Relaxed crystal structures

Pd14InTe (P4/mmm), relaxed in r2SCAN:
{"group": "P4/mmm", "cell": {"a": 5.72, "c": 7.606}, "sites": [["Pd", "1a", 0, 0, 0], ["Pd", "1c", 0.5, 0.5, 0], ["Pd", "2e", 0, 0.5, 0.5], ["Pd", "2f", 0, 0.5, 0], ["Pd", "8r", 0.2505, 0.2505, 0.2482], ["In", "1b", 0, 0, 0.5], ["Te", "1d", 0.5, 0.5, 0.5]]}

Pd7In (Fm-3m), relaxed in r2SCAN:
{"group": "Fm-3m", "cell": {"a": 7.899}, "sites": [["Pd", "24d", 0, 0.25, 0.25], ["Pd", "4a", 0, 0, 0], ["In", "4b", 0.5, 0.5, 0.5]]}

Sc3Ni4Pd8In (I4/mmm), relaxed in r2SCAN:
{"group": "I4/mmm", "cell": {"a": 7.892, "c": 7.572}, "sites": [["In", "2a", 0, 0, 0], ["Sc", "2b", 0, 0, 0.5], ["Sc", "4c", 0, 0.5, 0], ["Ni", "8h", 0.251, 0.251, 0], ["Pd", "16n", 0, 0.251, 0.2517]]}

Ni6Pd9In (P4/mmm), relaxed in r2SCAN:
{"group": "P4/mmm", "cell": {"a": 3.892, "c": 14.451}, "sites": [["In", "1a", 0, 0, 0], ["Pd", "1c", 0.5, 0.5, 0], ["Pd", "4i", 0, 0.5, 0.1442], ["Ni", "2g", 0, 0, 0.262], ["Ni", "2h", 0.5, 0.5, 0.2619], ["Pd", "4i", 0, 0.5, 0.3804], ["Ni", "1b", 0, 0, 0.5], ["Ni", "1d", 0.5, 0.5, 0.5]]}

Ni4Pd11In (I4/mmm), relaxed in r2SCAN:
{"group": "I4/mmm", "cell": {"a": 5.543, "c": 14.791}, "sites": [["In", "2a", 0, 0, 0], ["Pd", "2b", 0, 0, 0.5], ["Pd", "4c", 0, 0.5, 0], ["Pd", "16m", 0.2514, 0.2514, 0.1372], ["Ni", "4e", 0, 0, 0.2485], ["Ni", "4d", 0, 0.5, 0.25]]}

Ni6Pd8In (Fmmm), relaxed in r2SCAN:
{"group": "Fmmm", "cell": {"a": 3.867, "b": 11.576, "c": 18.143}, "sites": [["In", "4a", 0, 0, 0], ["Pd", "8h", 0, 0.3332, 0], ["Pd", "8i", 0, 0, 0.385], ["Pd", "16m", 0, 0.1678, 0.1145], ["Ni", "8i", 0, 0, 0.2109], ["Ni", "16m", 0, 0.3336, 0.2109]]}

Ni6Pd8In (Cmmm), relaxed in r2SCAN:
{"group": "Cmmm", "cell": {"a": 3.886, "b": 11.64, "c": 17.947}, "sites": [["Ni", "2a", 0, 0, 0], ["Ni", "4i", 0, 0.3335, 0], ["Pd", "4l", 0, 0.5, 0.0941], ["Pd", "8n", 0, 0.1675, 0.0949], ["In", "4k", 0, 0, 0.2104], ["Pd", "8n", 0, 0.3331, 0.2097], ["Pd", "4l", 0, 0.5, 0.3252], ["Pd", "8n", 0, 0.1678, 0.3247], ["Ni", "4k", 0, 0, 0.4207], ["Ni", "8n", 0, 0.3337, 0.4211], ["Ni", "2c", 0.5, 0, 0.5], ["Ni", "4j", 0, 0.1668, 0.5]]}

Ni6Pd8In (P-3), relaxed in r2SCAN:
{"group": "P-3", "cell": {"a": 4.858, "c": 19.969}, "sites": [["Pd", "6g", 0.6686, 0.0024, 0.0567], ["In", "2d", "1/3", "2/3", 0.1686], ["Pd", "2c", 0, 0, 0.1714], ["Pd", "2d", "1/3", "2/3", 0.8284], ["Pd", "6g", 0.3333, -0.0039, 0.2859], ["Ni", "2d", "1/3", "2/3", 0.3952], ["Ni", "6g", 0.3332, 0.1764, 0.4004], ["Ni", "1b", 0, 0, 0.5], ["Ni", "3f", 0.5, 0, 0.5]]}
